Relaxed structures from a DFT study of 2,2,6,6-tetramethyl-3,5-heptanedione (enol) adsorbed on α-cristobalite SiO2(101) with 4.9 single silanols per nm²

They can include metastable forms and reference structures, such as a clean host or a free molecule. Learned potentials proposed many of the starting structures, and made any amorphous part.

A slab (C11H36O66Si32), relaxed in r2SCAN+rVV10 with the first 40 atoms held:
145
Lattice="12.8567 0 0 -2.0524 12.6918 0 0 0 32" pbc="T T F"
H 7.08 2.814 5
H 3.353 5.987 5
H -0.375 9.16 5
H 8.755 12.333 5
H 1.73 0.184 5.474
H 10.859 3.357 5.474
H 7.132 6.53 5.474
H 3.405 9.703 5.474
O 5.86 1.102 6.332
O 2.133 4.275 6.332
O 11.262 7.448 6.332
O 7.535 10.621 6.332
Si 6.589 2.542 6.355
Si 2.862 5.715 6.355
Si -0.866 8.888 6.355
Si 8.264 12.061 6.355
Si 2.254 0.294 6.843
O 9.267 0.518 6.773
Si 11.383 3.467 6.843
O 5.539 3.691 6.773
Si 7.656 6.64 6.843
O 1.812 6.864 6.773
Si 3.929 9.813 6.843
O 10.941 10.037 6.773
O 0 2.816 6.898
O 9.129 5.989 6.898
O 5.402 9.162 6.898
O 1.675 12.335 6.898
Si 5.232 0.017 7.345
O 2.383 1.84 7.29
Si 1.505 3.19 7.345
O 11.512 5.013 7.29
Si 10.634 6.363 7.345
O 7.785 8.186 7.29
Si 6.907 9.536 7.345
O 4.058 11.358 7.29
O 7.806 2.577 7.414
O 4.078 5.75 7.414
O 0.351 8.923 7.414
O 9.48 12.096 7.414
Si 5.374 4.894 7.844
Si 9.104 1.72 7.857
O 10.41 2.671 7.866
O 6.682 5.843 7.865
Si 1.652 8.064 7.851
O 2.953 9.022 7.862
Si 10.777 11.237 7.855
O -0.774 12.189 7.865
O 5.237 0.641 8.836
O 1.534 3.827 8.823
O 10.696 6.976 8.833
O 6.942 10.178 8.825
O 5.139 4.325 9.333
O 1.475 7.482 9.345
O 8.9 1.183 9.372
O 10.561 10.674 9.355
O 0.119 2.129 10.236
O 9.239 5.306 10.247
O 5.49 8.488 10.208
Si 4.589 0.41 10.295
Si 0.878 3.564 10.268
Si 10.042 6.714 10.279
Si 6.28 9.901 10.263
O 1.748 11.688 10.298
O -0.155 4.757 10.605
O 9.013 7.925 10.573
O 5.265 11.103 10.624
O 3.589 1.624 10.65
Si 5.668 4.521 10.845
Si 9.381 1.355 10.91
Si 1.949 7.691 10.88
Si 11.046 10.85 10.891
O 7.132 3.862 10.989
O 10.856 0.737 11.112
O 3.428 7.086 11.125
O -0.338 10.228 11.085
O 5.819 6.081 11.246
O 2.055 9.258 11.255
O -1.71 12.407 11.314
O 5.775 0.41 11.4
Si 12.405 1.123 11.371
O 9.477 2.903 11.377
O 2.037 3.593 11.389
Si 8.645 4.291 11.359
O 11.179 6.724 11.425
Si 4.975 7.454 11.353
O 7.437 9.881 11.395
Si 1.195 10.619 11.39
Si 8.764 9.017 11.738
Si 3.372 2.769 11.784
O 4.639 3.768 11.83
Si -0.341 5.87 11.776
O 0.906 6.901 11.82
O 10.009 10.046 11.846
Si 5.031 12.228 11.764
O 8.354 0.535 11.861
O -0.184 1.886 12.78
O 8.757 5.085 12.774
O 5.21 8.154 12.812
O 1.298 11.238 12.886
H 6.122 8.118 13.136
O 8.445 8.229 13.13
H -0.297 4.205 13.236
O -0.524 5.142 13.209
H 8.726 7.303 13.164
H 4.915 10.563 13.245
H 2.17 11.488 13.208
O 4.725 11.508 13.194
O 3.215 2.136 13.267
H 2.367 1.714 13.444
H 12.103 1.665 13.552
H 6.288 2.449 13.567
H 8.796 4.539 13.577
H 7.776 11.257 13.678
H 10.189 12.08 13.882
H 6.687 4.107 14.05
C 6.218 3.179 14.377
H 5.16 3.375 14.548
O 10.902 1.66 14.73
H 9.942 2.809 14.702
C 7.836 11.026 14.744
O 9.02 3.236 14.856
H 8.28 10.036 14.854
C 10.141 11.966 14.965
H 6.819 10.995 15.138
C 10.182 0.751 15.235
H 10.547 10.981 15.201
H 12.834 0.03 15.422
H 6.016 0.647 15.417
C 8.278 2.261 15.369
C 8.706 12.058 15.476
C 8.832 1.024 15.587
C 6.854 2.641 15.666
H 8.22 0.24 15.996
C 6.039 1.447 16.16
H 5.011 1.769 16.334
H 7.439 4.61 16.405
C 6.864 3.746 16.737
H 5.838 4.066 16.928
C 8.679 11.781 16.988
H 6.43 1.047 17.098
H 9.086 10.786 17.175
H 7.666 11.814 17.39
H 9.288 12.507 17.532
H 7.291 3.382 17.674

A slab (C11H36O66Si32), relaxed in r2SCAN+rVV10 with the first 40 atoms held:
145
Lattice="12.8567 0 0 -2.0524 12.6918 0 0 0 32" pbc="T T F"
H 7.08 2.814 5
H 3.353 5.987 5
H -0.375 9.16 5
H 8.755 12.333 5
H 1.73 0.184 5.474
H 10.859 3.357 5.474
H 7.132 6.53 5.474
H 3.405 9.703 5.474
O 5.86 1.102 6.332
O 2.133 4.275 6.332
O 11.262 7.448 6.332
O 7.535 10.621 6.332
Si 6.589 2.542 6.355
Si 2.862 5.715 6.355
Si -0.866 8.888 6.355
Si 8.264 12.061 6.355
Si 2.254 0.294 6.843
O 9.267 0.518 6.773
Si 11.383 3.467 6.843
O 5.539 3.691 6.773
Si 7.656 6.64 6.843
O 1.812 6.864 6.773
Si 3.929 9.813 6.843
O 10.941 10.037 6.773
O 0 2.816 6.898
O 9.129 5.989 6.898
O 5.402 9.162 6.898
O 1.675 12.335 6.898
Si 5.232 0.017 7.345
O 2.383 1.84 7.29
Si 1.505 3.19 7.345
O 11.512 5.013 7.29
Si 10.634 6.363 7.345
O 7.785 8.186 7.29
Si 6.907 9.536 7.345
O 4.058 11.358 7.29
O 7.806 2.577 7.414
O 4.078 5.75 7.414
O 0.351 8.923 7.414
O 9.48 12.096 7.414
Si 5.374 4.894 7.844
Si 9.104 1.72 7.857
O 10.41 2.671 7.866
O 6.682 5.844 7.865
Si 1.652 8.064 7.851
O 2.952 9.023 7.862
Si 10.778 11.237 7.854
O -0.774 12.19 7.865
O 5.236 0.643 8.835
O 1.534 3.827 8.823
O 10.694 6.974 8.834
O 6.941 10.177 8.826
O 5.14 4.322 9.332
O 1.478 7.478 9.344
O 8.899 1.181 9.371
O 10.565 10.67 9.353
O 0.116 2.134 10.24
O 5.486 8.492 10.212
Si 4.588 0.415 10.294
Si 0.876 3.567 10.268
O 9.235 5.308 10.252
Si 10.039 6.714 10.28
Si 6.278 9.903 10.265
O 1.748 11.694 10.3
O 3.588 1.629 10.649
O -0.154 4.763 10.604
O 9.011 7.926 10.574
O 5.265 11.106 10.625
Si 5.669 4.521 10.844
Si 9.382 1.353 10.909
Si 1.951 7.692 10.879
Si 11.05 10.85 10.889
O 7.131 3.859 10.992
O 10.857 0.733 11.108
O 3.428 7.085 11.13
O -0.335 10.229 11.09
O 5.822 6.082 11.239
O 2.06 9.26 11.246
O -1.707 12.408 11.307
O 5.776 0.419 11.397
Si 12.405 1.122 11.371
O 9.479 2.901 11.372
O 2.035 3.596 11.391
Si 8.645 4.287 11.361
O 11.176 6.725 11.427
Si 4.976 7.453 11.355
O 7.436 9.882 11.398
Si 1.199 10.62 11.391
Si 8.765 9.019 11.737
Si 3.371 2.772 11.784
O 4.636 3.773 11.831
Si -0.342 5.875 11.776
O 0.903 6.908 11.82
O 10.01 10.047 11.842
Si 5.029 12.233 11.763
O 8.357 0.535 11.863
O -0.189 1.876 12.785
O 8.758 5.075 12.781
O 5.215 8.146 12.817
O 1.31 11.233 12.888
H 6.127 8.109 13.138
O 8.449 8.235 13.133
H -0.295 4.208 13.236
O -0.522 5.145 13.209
H 8.737 7.312 13.172
H 2.187 11.47 13.209
O 4.71 11.515 13.192
O 3.214 2.138 13.266
H 4.931 10.579 13.261
H 2.37 1.708 13.44
H 12.097 1.641 13.55
H 6.262 2.413 13.578
H 8.793 4.523 13.581
H 7.653 11.147 13.765
H 10.067 11.992 13.805
H 6.679 4.07 14.046
C 6.204 3.149 14.383
H 5.149 3.356 14.559
O 10.878 1.607 14.716
H 9.926 2.759 14.688
O 9.007 3.192 14.844
C 7.764 10.959 14.836
C 10.081 11.889 14.89
H 8.205 9.97 14.963
H 10.485 10.9 15.114
C 10.157 0.703 15.229
H 6.768 10.951 15.281
H 10.758 12.639 15.301
H 5.992 0.625 15.44
C 8.263 2.225 15.368
C 8.678 12.011 15.478
C 8.811 0.987 15.59
C 6.843 2.615 15.672
H 8.197 0.209 16.009
C 6.024 1.429 16.178
H 5 1.759 16.356
H 7.443 4.586 16.393
C 6.866 3.727 16.735
H 5.844 4.054 16.932
C 8.736 11.793 17
H 6.418 1.033 17.116
H 9.146 10.802 17.202
H 7.746 11.851 17.455
H 9.379 12.534 17.478
H 7.299 3.368 17.671

A slab (C11H36O66Si32), relaxed in r2SCAN+rVV10 with the first 40 atoms held:
145
Lattice="12.8567 0 0 -2.0524 12.6918 0 0 0 32" pbc="T T F"
H 7.08 2.814 5
H 3.353 5.987 5
H -0.375 9.16 5
H 8.755 12.333 5
H 1.73 0.184 5.474
H 10.859 3.357 5.474
H 7.132 6.53 5.474
H 3.405 9.703 5.474
O 5.86 1.102 6.332
O 2.133 4.275 6.332
O 11.262 7.448 6.332
O 7.535 10.621 6.332
Si 6.589 2.542 6.355
Si 2.862 5.715 6.355
Si -0.866 8.888 6.355
Si 8.264 12.061 6.355
Si 2.254 0.294 6.843
O 9.267 0.518 6.773
Si 11.383 3.467 6.843
O 5.539 3.691 6.773
Si 7.656 6.64 6.843
O 1.812 6.864 6.773
Si 3.929 9.813 6.843
O 10.941 10.037 6.773
O 0 2.816 6.898
O 9.129 5.989 6.898
O 5.402 9.162 6.898
O 1.675 12.335 6.898
Si 5.232 0.017 7.345
O 2.383 1.84 7.29
Si 1.505 3.19 7.345
O 11.512 5.013 7.29
Si 10.634 6.363 7.345
O 7.785 8.186 7.29
Si 6.907 9.536 7.345
O 4.058 11.358 7.29
O 7.806 2.577 7.414
O 4.078 5.75 7.414
O 0.351 8.923 7.414
O 9.48 12.096 7.414
Si 5.374 4.893 7.849
Si 9.104 1.721 7.856
O 10.411 2.67 7.866
O 6.681 5.843 7.865
Si 1.652 8.065 7.85
O 2.953 9.023 7.862
Si 10.778 11.237 7.851
O -0.775 12.19 7.865
O 5.247 0.639 8.837
O 1.522 3.827 8.822
O 10.688 6.987 8.83
O 6.944 10.175 8.825
O 5.146 4.326 9.345
O 1.479 7.481 9.344
O 10.559 10.663 9.345
O 8.9 1.185 9.37
O 9.247 5.291 10.217
O 5.5 8.484 10.217
Si 4.596 0.408 10.296
O 0.133 2.133 10.273
Si 0.879 3.575 10.273
Si 10.03 6.709 10.272
Si 6.285 9.899 10.265
O 1.743 11.695 10.292
O 3.604 1.632 10.643
O -0.156 4.762 10.616
O 8.982 7.899 10.586
O 5.267 11.102 10.617
Si 9.381 1.362 10.907
Si 5.674 4.513 10.862
Si 1.953 7.698 10.877
Si 11.051 10.831 10.877
O 7.141 3.864 11.012
O 10.856 0.738 11.106
O 3.428 7.088 11.128
O -0.331 10.213 11.063
O 2.068 9.266 11.246
O 5.811 6.074 11.264
O -1.711 12.388 11.301
O 5.771 0.386 11.414
Si 12.406 1.101 11.377
O 9.487 2.906 11.375
O 2.057 3.625 11.373
Si 8.661 4.3 11.358
O 11.172 6.732 11.415
Si 4.976 7.453 11.361
O 7.443 9.891 11.395
Si 1.195 10.619 11.38
Si 8.759 9.009 11.74
Si 3.37 2.77 11.778
Si -0.348 5.889 11.775
O 0.902 6.917 11.816
O 10.026 10.011 11.825
Si 5.043 12.22 11.767
O 8.354 0.543 11.857
O 4.658 3.743 11.858
O 8.792 5.123 12.748
O -0.189 1.825 12.815
O 5.203 8.159 12.819
O 1.275 11.235 12.878
H 6.113 8.13 13.148
O 3.126 2.117 13.241
O -0.539 5.179 13.217
H 8.71 7.33 13.201
O 8.434 8.258 13.15
H 4.881 10.522 13.202
H 2.126 11.549 13.198
O 4.795 11.484 13.2
H -0.234 4.269 13.284
H 2.238 1.771 13.382
H 12.056 1.621 13.546
H 8.314 11.627 13.454
H 8.842 4.6 13.576
H 6.064 2.107 13.685
H 6.642 4.546 14.045
H 9.916 12.162 13.995
C 9.027 11.598 14.281
H 9.334 10.563 14.433
H 10.252 2.559 14.689
O 10.786 1.678 14.795
C 5.861 2.039 14.756
O 9.039 3.391 14.785
H 4.824 2.335 14.908
H 5.97 0.996 15.058
C 6.529 4.42 15.122
C 9.912 0.822 15.316
C 8.217 2.567 15.282
H 6.508 11.099 15.279
H 5.505 4.694 15.379
C 6.783 2.976 15.549
C 8.635 1.24 15.586
H 7.209 5.113 15.621
C 8.399 12.133 15.575
H 7.927 0.54 15.993
C 7.3 11.173 16.027
H 7.731 10.181 16.165
H 12.328 0.23 16.364
C 9.479 12.241 16.665
H 9.915 11.255 16.835
H 6.857 11.48 16.977
C 6.504 2.831 17.055
H 5.47 3.118 17.252
H 6.64 1.805 17.399
H 7.158 3.48 17.641
H 9.053 12.596 17.606

A slab (C11H36O66Si32), relaxed in r2SCAN+rVV10 with the first 40 atoms held:
145
Lattice="12.8567 0 0 -2.0524 12.6918 0 0 0 32" pbc="T T F"
H 7.08 2.814 5
H 3.353 5.987 5
H -0.375 9.16 5
H 8.755 12.333 5
H 1.73 0.184 5.474
H 10.859 3.357 5.474
H 7.132 6.53 5.474
H 3.405 9.703 5.474
O 5.86 1.102 6.332
O 2.133 4.275 6.332
O 11.262 7.448 6.332
O 7.535 10.621 6.332
Si 6.589 2.542 6.355
Si 2.862 5.715 6.355
Si -0.866 8.888 6.355
Si 8.264 12.061 6.355
Si 2.254 0.294 6.843
O 9.267 0.518 6.773
Si 11.383 3.467 6.843
O 5.539 3.691 6.773
Si 7.656 6.64 6.843
O 1.812 6.864 6.773
Si 3.929 9.813 6.843
O 10.941 10.037 6.773
O 0 2.816 6.898
O 9.129 5.989 6.898
O 5.402 9.162 6.898
O 1.675 12.335 6.898
Si 5.232 0.017 7.345
O 2.383 1.84 7.29
Si 1.505 3.19 7.345
O 11.512 5.013 7.29
Si 10.634 6.363 7.345
O 7.785 8.186 7.29
Si 6.907 9.536 7.345
O 4.058 11.358 7.29
O 7.806 2.577 7.414
O 4.078 5.75 7.414
O 0.351 8.923 7.414
O 9.48 12.096 7.414
Si 9.105 1.719 7.853
O 10.407 2.675 7.864
Si 5.378 4.892 7.854
O 6.679 5.848 7.864
Si 1.652 8.066 7.853
O 2.953 9.022 7.863
Si 10.78 11.238 7.853
O -0.775 12.194 7.863
O 5.255 0.658 8.823
O 1.513 3.826 8.829
O 10.644 7.007 8.822
O 6.921 10.181 8.822
O 10.588 10.659 9.349
O 8.912 1.145 9.35
O 5.19 4.32 9.354
O 1.47 7.502 9.357
O 9.176 5.349 10.237
O 5.45 8.524 10.233
O 1.714 11.707 10.235
Si 4.567 0.424 10.258
O 0.039 2.19 10.262
Si 0.837 3.6 10.273
Si 9.957 6.769 10.257
Si 6.236 9.942 10.257
O 3.557 1.643 10.574
O -0.164 4.824 10.604
O 8.941 7.981 10.584
O 5.214 11.149 10.582
Si 9.373 1.357 10.889
Si 5.65 4.538 10.893
Si 1.924 7.729 10.897
Si 11.047 10.878 10.888
O 10.843 0.75 11.147
O 7.119 3.935 11.161
O 3.391 7.119 11.175
O -0.338 10.275 11.15
O -1.691 12.447 11.249
O 9.485 2.924 11.264
O 5.758 6.105 11.262
O 2.042 9.296 11.268
O 5.718 0.438 11.396
Si 12.388 1.132 11.39
O 1.998 3.612 11.401
Si 8.669 4.31 11.384
O 11.115 6.799 11.386
Si 4.944 7.491 11.383
O 7.393 9.967 11.388
Si 1.205 10.671 11.381
Si 3.324 2.749 11.737
Si -0.413 5.952 11.742
Si 8.714 9.1 11.738
Si 4.99 12.264 11.739
O 8.316 0.563 11.823
O 4.587 3.755 11.832
O 0.852 6.956 11.831
O 9.988 10.093 11.827
O 8.918 5.004 12.837
O 5.203 8.182 12.837
O 1.43 11.372 12.836
O -0.245 1.788 12.861
O 3.009 1.999 13.149
H 0.653 1.739 13.213
H 9.821 4.949 13.179
O -0.78 5.257 13.168
H 6.112 8.133 13.167
O 8.353 8.378 13.151
H 2.325 11.315 13.198
O 4.651 11.534 13.155
H 3.344 1.1 13.259
H 5.037 10.666 13.319
H 8.766 7.532 13.352
H -0.269 4.495 13.457
H 3.331 5.451 13.717
H 6.004 2.644 13.779
H 7.4 1.591 14.038
H 1.666 5.914 14.061
C 6.86 2.456 14.429
H 7.523 3.323 14.372
C 2.513 5.338 14.433
H 2.231 4.282 14.468
H 4.336 3.647 14.886
H 4.02 7.552 15.022
H 5.812 0.154 15.43
H 4.491 1.336 15.352
H 2.317 7.891 15.353
C 3.202 7.365 15.719
C 4.707 4.052 15.813
C 2.895 5.863 15.814
C 5.392 1.048 15.897
C 6.438 2.173 15.877
H 8.087 0.846 16.262
C 4.1 5.148 16.378
H 0.838 6.16 16.415
C 5.81 3.428 16.48
C 7.658 1.754 16.692
H 8.42 2.535 16.687
H 3.471 7.77 16.694
C 1.724 5.642 16.787
H 5.102 0.801 16.92
H 1.488 4.579 16.879
O 4.537 5.646 17.516
O 6.255 3.885 17.558
H 7.393 1.56 17.73
H 5.328 5.038 17.773
H 1.964 6.028 17.777
